Relaxed structures: P-43m Cu3TaS4(100) on P42/nmc ZrO2(001)

2 cells of Cu3TaS4(100) on 5 of ZrO2(001), with [011] along [120]; the film is strained by +4.4% and +4.4% in the plane and −1.4% along its normal. The learned potential PET-MAD placed the film on the substrate, for up to three pairs of terminations. DFT then relaxed up to 6 Å on each side of the interface, with the rest of the substrate held and the rest of the film rigid, and the same atoms of each slab alone.

The strained slab of P-43m Cu3TaS4(100) alone (24 Cu, 32 S and 8 Ta atoms), relaxed in r2SCAN+rVV10:
64
Lattice="3.5958 7.1917 0 -7.1917 3.5958 0 0 0 34.56" pbc="T T F"
Cu -2.648 8.076 6.76
S -3.499 6.368 7.933
S -1.791 9.783 7.931
S -1.737 0.901 7.967
S 0.045 4.464 7.968
Ta -0.846 2.682 9.109
Cu 1.818 3.657 9.26
Cu -1.664 5.398 9.259
Cu 3.567 7.158 9.26
Ta -2.644 8.076 9.282
Cu 0.087 8.897 9.261
S 0.841 1.838 10.468
S -2.533 3.526 10.468
S -0.934 7.22 10.565
S -4.353 8.932 10.566
Cu -0.845 2.683 11.86
Cu -2.643 8.077 11.931
S -1.712 0.98 13.296
S 0.021 4.382 13.297
S -3.51 6.374 13.296
S -1.776 9.776 13.297
Cu -3.543 1.775 14.611
Ta -0.847 2.682 14.593
Cu -7.143 3.58 14.581
Cu -1.749 5.378 14.581
Cu -5.341 7.169 14.611
Ta -2.645 8.075 14.593
S 0.852 1.812 15.893
S -2.547 3.543 15.895
S -0.946 7.205 15.893
S -4.345 8.937 15.895
Cu -0.845 2.678 17.28
Cu -2.643 8.072 17.28
S -1.712 0.98 18.67
S 0.021 4.382 18.671
S -3.51 6.374 18.67
S -1.776 9.776 18.671
Cu -3.543 1.775 19.986
Ta -0.847 2.682 19.967
Cu -7.143 3.58 19.955
Cu -1.749 5.378 19.955
Cu -5.341 7.169 19.986
Ta -2.645 8.075 19.967
S 0.852 1.812 21.267
S -2.547 3.543 21.269
S -0.946 7.205 21.267
S -4.345 8.937 21.269
Cu -0.85 2.668 22.617
Cu -2.646 8.064 22.699
S -1.704 0.971 23.99
S 0.005 4.374 23.988
S -3.488 6.389 24.105
S -1.809 9.744 24.106
Ta -0.853 2.675 25.276
Cu 1.814 3.652 25.309
Cu -1.662 5.401 25.291
Cu 3.556 7.139 25.302
Cu 0.077 8.879 25.307
Ta -2.651 8.068 25.467
S 0.855 1.813 26.615
S -2.563 3.526 26.619
S -0.861 7.17 26.582
S -4.445 8.961 26.584
Cu -0.863 2.65 27.784
